Relaxed structures from a DFT study of SiI adsorbed on Si-terminated C54-TiSi2(111)

They can include metastable forms and reference structures, such as a clean host or a free molecule. Learned potentials proposed many of the starting structures, and made any amorphous part.

A slab (ISi49Ti24), relaxed in rev-vdW-DF2 with the first 30 atoms held:
74
Lattice="11.8869 0 0 -3.2621 11.4608 0 0 0 22.5" pbc="T T F"
Si 0.07 2.651 6
Si 6.014 2.651 6
Si 2.945 6.471 6
Si 8.889 6.471 6
Si -0.123 10.292 6
Si 5.82 10.292 6
Si 3.042 1.896 6.934
Si 8.986 1.896 6.934
Si -0.026 5.716 6.934
Si 5.917 5.716 6.934
Si 2.849 9.536 6.934
Si 8.792 9.536 6.934
Ti 5.072 0.384 7.256
Ti 11.016 0.384 7.256
Ti 2.004 4.204 7.256
Ti 7.947 4.204 7.256
Ti -1.065 8.024 7.256
Ti 4.879 8.024 7.256
Ti -0.968 3.448 8.19
Ti 4.975 3.448 8.19
Ti 1.907 7.269 8.19
Ti 7.85 7.269 8.19
Ti -1.162 11.089 8.19
Ti 4.782 11.089 8.19
Si 1.062 1.936 8.512
Si 7.005 1.936 8.512
Si 3.937 5.757 8.512
Si 9.88 5.757 8.512
Si 0.868 9.577 8.512
Si 6.812 9.577 8.512
Si 9.971 1.207 9.445
Si 0.916 5.03 9.449
Si 3.993 1.211 9.462
Si 6.871 5.033 9.465
Si -2.137 8.838 9.458
Si 3.797 8.851 9.455
Si 8.867 3.43 9.731
Si 2.905 3.461 9.712
Si -0.149 7.274 9.735
Si 5.799 7.277 9.732
Si 2.714 11.105 9.715
Si 8.684 11.083 9.735
Si -0.043 2.697 10.545
Si 2.794 6.528 10.542
Si 8.75 6.487 10.541
Si 5.724 10.333 10.534
Si 5.913 2.723 10.631
Si -0.263 10.342 10.551
Ti 7.973 1.171 11.088
Ti -1.071 4.992 11.134
Ti 4.826 5.03 11.073
Ti 1.785 8.832 11.128
Ti 7.753 8.821 11.127
Ti 2 1.194 11.162
Ti 4.953 0.412 11.925
Ti 10.891 0.438 11.89
Ti 7.811 4.229 11.896
Ti 1.846 4.256 11.881
Ti -1.22 8.076 11.899
Ti 4.751 8.084 11.889
Si 3.982 2.803 12.185
Si 3.661 10.359 12.173
Si 9.758 2.71 12.29
Si 0.742 6.565 12.257
Si 6.657 6.551 12.312
Si -2.305 10.388 12.267
Si 0.206 2.6 12.905
Si 3.082 6.445 12.905
Si 9.015 6.422 12.901
Si 0.022 10.229 12.917
Si 5.983 10.237 12.9
Si 6.555 2.116 13.028
Si 5.671 4.281 13.385
I 5.225 4.922 15.742

A slab (ISi49Ti24), relaxed in rev-vdW-DF2 with the first 30 atoms held:
74
Lattice="11.8869 0 0 -3.2621 11.4608 0 0 0 22.5" pbc="T T F"
Si 0.07 2.651 6
Si 6.014 2.651 6
Si 2.945 6.471 6
Si 8.889 6.471 6
Si -0.123 10.292 6
Si 5.82 10.292 6
Si 3.042 1.896 6.934
Si 8.986 1.896 6.934
Si -0.026 5.716 6.934
Si 5.917 5.716 6.934
Si 2.849 9.536 6.934
Si 8.792 9.536 6.934
Ti 5.072 0.384 7.256
Ti 11.016 0.384 7.256
Ti 2.004 4.204 7.256
Ti 7.947 4.204 7.256
Ti -1.065 8.024 7.256
Ti 4.879 8.024 7.256
Ti -0.968 3.448 8.19
Ti 4.975 3.448 8.19
Ti 1.907 7.269 8.19
Ti 7.85 7.269 8.19
Ti -1.162 11.089 8.19
Ti 4.782 11.089 8.19
Si 1.062 1.936 8.512
Si 7.005 1.936 8.512
Si 3.937 5.757 8.512
Si 9.88 5.757 8.512
Si 0.868 9.577 8.512
Si 6.812 9.577 8.512
Si 0.945 5.021 9.447
Si 6.872 5.026 9.45
Si 3.996 1.2 9.455
Si 9.94 1.204 9.454
Si -2.131 8.843 9.454
Si 3.806 8.86 9.457
Si 2.908 3.426 9.717
Si 8.863 3.447 9.722
Si -0.14 7.261 9.731
Si 5.783 7.278 9.721
Si 2.73 11.098 9.715
Si 8.673 11.083 9.732
Si -0.048 2.671 10.537
Si 5.887 2.688 10.534
Si 2.812 6.531 10.536
Si -0.247 10.332 10.527
Si 5.699 10.361 10.64
Si 8.824 6.489 10.684
Ti 1.999 1.168 11.126
Ti 7.921 1.209 11.082
Ti -1.024 4.966 11.096
Ti 4.82 4.966 11.051
Ti 1.802 8.831 11.135
Ti 7.752 8.824 11.064
Ti 4.968 0.422 11.893
Ti 10.869 0.427 11.899
Ti 1.881 4.241 11.893
Ti 7.835 4.263 11.894
Ti -1.196 8.063 11.901
Ti 4.752 8.076 11.931
Si 3.84 2.722 12.248
Si 6.618 6.459 12.152
Si 3.752 10.408 12.248
Si 9.779 2.752 12.255
Si 0.759 6.544 12.274
Si -2.345 10.367 12.286
Si 0.223 2.582 12.894
Si 6.183 2.617 12.894
Si 3.104 6.382 12.894
Si 0 10.245 12.875
Si 6.112 10.161 13.093
Si 8.717 7.127 13.193
Si 6.595 8.01 13.945
I 5.844 7.236 16.218

A slab (ISi49Ti24), relaxed in rev-vdW-DF2 with the first 30 atoms held:
74
Lattice="11.8869 0 0 -3.2621 11.4608 0 0 0 22.5" pbc="T T F"
Si 0.07 2.651 6
Si 6.014 2.651 6
Si 2.945 6.471 6
Si 8.889 6.471 6
Si -0.123 10.292 6
Si 5.82 10.292 6
Si 3.042 1.896 6.934
Si 8.986 1.896 6.934
Si -0.026 5.716 6.934
Si 5.917 5.716 6.934
Si 2.849 9.536 6.934
Si 8.792 9.536 6.934
Ti 5.072 0.384 7.256
Ti 11.016 0.384 7.256
Ti 2.004 4.204 7.256
Ti 7.947 4.204 7.256
Ti -1.065 8.024 7.256
Ti 4.879 8.024 7.256
Ti -0.968 3.448 8.19
Ti 4.975 3.448 8.19
Ti 1.907 7.269 8.19
Ti 7.85 7.269 8.19
Ti -1.162 11.089 8.19
Ti 4.782 11.089 8.19
Si 1.062 1.936 8.512
Si 7.005 1.936 8.512
Si 3.937 5.757 8.512
Si 9.88 5.757 8.512
Si 0.868 9.577 8.512
Si 6.812 9.577 8.512
Si -2.139 8.865 9.444
Si 3.993 1.206 9.456
Si 9.935 1.209 9.452
Si 0.917 5.032 9.45
Si 6.889 5.035 9.465
Si 3.792 8.856 9.462
Si 2.899 3.444 9.72
Si 8.868 3.449 9.739
Si -0.155 7.286 9.726
Si 5.762 7.256 9.715
Si 2.725 11.103 9.741
Si 8.673 11.111 9.725
Si -0.053 2.695 10.539
Si 5.901 2.693 10.548
Si 8.822 6.564 10.533
Si -0.243 10.344 10.547
Si 5.692 10.341 10.534
Si 2.826 6.489 10.553
Ti 1.99 1.192 11.125
Ti 7.936 1.177 11.129
Ti -1.092 4.984 11.106
Ti 4.864 4.971 11.133
Ti 7.751 8.861 11.1
Ti 1.802 8.807 11.163
Ti 4.925 0.445 11.911
Ti 10.877 0.459 11.888
Ti 1.84 4.281 11.89
Ti 7.822 4.268 11.906
Ti -1.242 8.116 11.885
Ti 4.773 8.099 11.929
Si 3.825 2.75 12.218
Si 0.635 6.548 12.238
Si 6.812 6.651 12.166
Si 9.751 2.736 12.272
Si -2.329 10.412 12.271
Si 3.617 10.394 12.269
Si 0.207 2.614 12.902
Si 6.174 2.581 12.91
Si 9.118 6.348 12.914
Si 2.88 6.644 12.926
Si 0.002 10.251 12.907
Si 5.952 10.29 12.896
Si 5.057 5.893 13.501
I 5.35 5.324 15.892

A slab (ISi49Ti24), relaxed in rev-vdW-DF2 with the first 30 atoms held:
74
Lattice="11.8869 0 0 -3.2621 11.4608 0 0 0 22.5" pbc="T T F"
Si 0.07 2.651 6
Si 6.014 2.651 6
Si 2.945 6.471 6
Si 8.889 6.471 6
Si -0.123 10.292 6
Si 5.82 10.292 6
Si 3.042 1.896 6.934
Si 8.986 1.896 6.934
Si -0.026 5.716 6.934
Si 5.917 5.716 6.934
Si 2.849 9.536 6.934
Si 8.792 9.536 6.934
Ti 5.072 0.384 7.256
Ti 11.016 0.384 7.256
Ti 2.004 4.204 7.256
Ti 7.947 4.204 7.256
Ti -1.065 8.024 7.256
Ti 4.879 8.024 7.256
Ti -0.968 3.448 8.19
Ti 4.975 3.448 8.19
Ti 1.907 7.269 8.19
Ti 7.85 7.269 8.19
Ti -1.162 11.089 8.19
Ti 4.782 11.089 8.19
Si 1.062 1.936 8.512
Si 7.005 1.936 8.512
Si 3.937 5.757 8.512
Si 9.88 5.757 8.512
Si 0.868 9.577 8.512
Si 6.812 9.577 8.512
Si 4.005 1.208 9.453
Si 9.939 1.206 9.454
Si 0.939 5.03 9.472
Si 6.871 5.042 9.458
Si 3.797 8.844 9.453
Si -2.137 8.852 9.457
Si 2.933 3.445 9.728
Si 8.846 3.468 9.734
Si -0.135 7.264 9.745
Si 5.791 7.278 9.714
Si 2.707 11.072 9.713
Si 8.672 11.091 9.726
Si 5.876 2.71 10.544
Si 2.82 6.52 10.532
Si -0.248 10.332 10.539
Si 5.697 10.328 10.535
Si -0.016 2.691 10.565
Si 8.789 6.53 10.619
Ti 7.876 1.138 11.043
Ti 2.017 1.172 11.124
Ti 4.863 5.009 11.127
Ti 1.798 8.819 11.13
Ti 7.731 8.847 11.096
Ti -1.051 4.994 11.197
Ti 4.946 0.434 11.888
Ti 10.899 0.439 11.898
Ti 1.903 4.267 11.883
Ti -1.19 8.112 11.881
Ti 4.762 8.076 11.887
Ti 7.805 4.26 11.956
Si 9.624 2.582 12.19
Si 6.758 6.582 12.221
Si 3.642 10.372 12.244
Si 3.832 2.737 12.271
Si 0.745 6.575 12.297
Si -2.311 10.393 12.261
Si 6.18 2.551 12.905
Si 3.082 6.431 12.884
Si 5.988 10.239 12.896
Si 0.026 10.253 12.898
Si 0.028 2.857 12.961
Si 9.098 6.483 13.036
Si 9.849 4.335 13.676
I 10.175 4.175 16.148

A slab (ISi49Ti24), relaxed in rev-vdW-DF2 with the first 30 atoms held:
74
Lattice="11.8869 0 0 -3.2621 11.4608 0 0 0 22.5" pbc="T T F"
Si 0.07 2.651 6
Si 6.014 2.651 6
Si 2.945 6.471 6
Si 8.889 6.471 6
Si -0.123 10.292 6
Si 5.82 10.292 6
Si 3.042 1.896 6.934
Si 8.986 1.896 6.934
Si -0.026 5.716 6.934
Si 5.917 5.716 6.934
Si 2.849 9.536 6.934
Si 8.792 9.536 6.934
Ti 5.072 0.384 7.256
Ti 11.016 0.384 7.256
Ti 2.004 4.204 7.256
Ti 7.947 4.204 7.256
Ti -1.065 8.024 7.256
Ti 4.879 8.024 7.256
Ti -0.968 3.448 8.19
Ti 4.975 3.448 8.19
Ti 1.907 7.269 8.19
Ti 7.85 7.269 8.19
Ti -1.162 11.089 8.19
Ti 4.782 11.089 8.19
Si 1.062 1.936 8.512
Si 7.005 1.936 8.512
Si 3.937 5.757 8.512
Si 9.88 5.757 8.512
Si 0.868 9.577 8.512
Si 6.812 9.577 8.512
Si 6.86 5.032 9.449
Si 3.805 8.865 9.444
Si 3.992 1.208 9.451
Si 9.936 1.206 9.456
Si 0.945 5.035 9.466
Si -2.151 8.855 9.462
Si 2.925 3.449 9.74
Si 8.842 3.444 9.72
Si -0.181 7.256 9.716
Si 5.789 7.286 9.725
Si 2.73 11.111 9.725
Si 8.668 11.102 9.74
Si -0.042 2.692 10.548
Si 5.89 2.696 10.538
Si 2.88 6.565 10.533
Si -0.252 10.34 10.535
Si 5.701 10.344 10.547
Si 8.769 6.488 10.556
Ti 1.992 1.176 11.129
Ti 7.932 1.191 11.124
Ti -1.08 4.97 11.136
Ti 4.852 4.984 11.106
Ti 1.807 8.861 11.099
Ti 7.745 8.807 11.162
Ti 10.868 0.444 11.91
Ti 4.934 0.457 11.888
Ti 1.88 4.268 11.907
Ti 7.782 4.278 11.889
Ti -1.171 8.097 11.929
Ti 4.704 8.114 11.885
Si 9.768 2.748 12.218
Si 6.585 6.548 12.234
Si 0.871 6.653 12.165
Si 3.807 2.734 12.272
Si -2.325 10.392 12.268
Si 3.615 10.41 12.27
Si 0.231 2.58 12.909
Si 6.15 2.61 12.902
Si 3.177 6.344 12.914
Si 8.832 6.63 12.928
Si 5.946 10.249 12.907
Si 0.009 10.288 12.896
Si -0.874 5.89 13.505
I -0.571 5.338 15.899

A slab (ISi49Ti24), relaxed in rev-vdW-DF2 with the first 30 atoms held:
74
Lattice="11.8869 0 0 -3.2621 11.4608 0 0 0 22.5" pbc="T T F"
Si 0.07 2.651 6
Si 6.014 2.651 6
Si 2.945 6.471 6
Si 8.889 6.471 6
Si -0.123 10.292 6
Si 5.82 10.292 6
Si 3.042 1.896 6.934
Si 8.986 1.896 6.934
Si -0.026 5.716 6.934
Si 5.917 5.716 6.934
Si 2.849 9.536 6.934
Si 8.792 9.536 6.934
Ti 5.072 0.384 7.256
Ti 11.016 0.384 7.256
Ti 2.004 4.204 7.256
Ti 7.947 4.204 7.256
Ti -1.065 8.024 7.256
Ti 4.879 8.024 7.256
Ti -0.968 3.448 8.19
Ti 4.975 3.448 8.19
Ti 1.907 7.269 8.19
Ti 7.85 7.269 8.19
Ti -1.162 11.089 8.19
Ti 4.782 11.089 8.19
Si 1.062 1.936 8.512
Si 7.005 1.936 8.512
Si 3.937 5.757 8.512
Si 9.88 5.757 8.512
Si 0.868 9.577 8.512
Si 6.812 9.577 8.512
Si 9.927 1.21 9.449
Si 3.834 8.848 9.445
Si 3.996 1.212 9.466
Si 0.922 5.03 9.455
Si 6.875 5.018 9.458
Si -2.143 8.852 9.462
Si 2.924 3.456 9.733
Si 8.863 3.454 9.735
Si -0.161 7.285 9.715
Si 5.809 7.262 9.735
Si 2.73 11.071 9.731
Si 8.654 11.101 9.712
Si -0.081 2.708 10.541
Si 5.874 2.666 10.541
Si 2.849 6.511 10.534
Si 5.706 10.337 10.545
Si 8.749 6.522 10.55
Si -0.224 10.362 10.633
Ti 1.952 1.21 11.072
Ti 7.942 1.172 11.135
Ti -1.089 5.013 11.129
Ti 4.879 5 11.126
Ti 1.837 8.811 11.088
Ti 7.75 8.834 11.163
Ti 4.935 0.409 11.896
Ti 10.857 0.437 11.881
Ti 1.875 4.264 11.889
Ti 7.791 4.256 11.899
Ti -1.183 8.052 11.924
Ti 4.753 8.079 11.89
Si 0.786 6.54 12.175
Si -2.156 10.442 12.184
Si 3.78 2.732 12.314
Si 9.754 2.745 12.257
Si 6.706 6.568 12.267
Si 3.62 10.351 12.291
Si 0.207 2.624 12.904
Si 6.139 2.602 12.9
Si 3.108 6.417 12.9
Si 9.033 6.41 12.916
Si 5.955 10.242 12.905
Si 0.423 9.754 13.03
Si 2.793 0.455 13.383
I 2.36 1.086 15.745
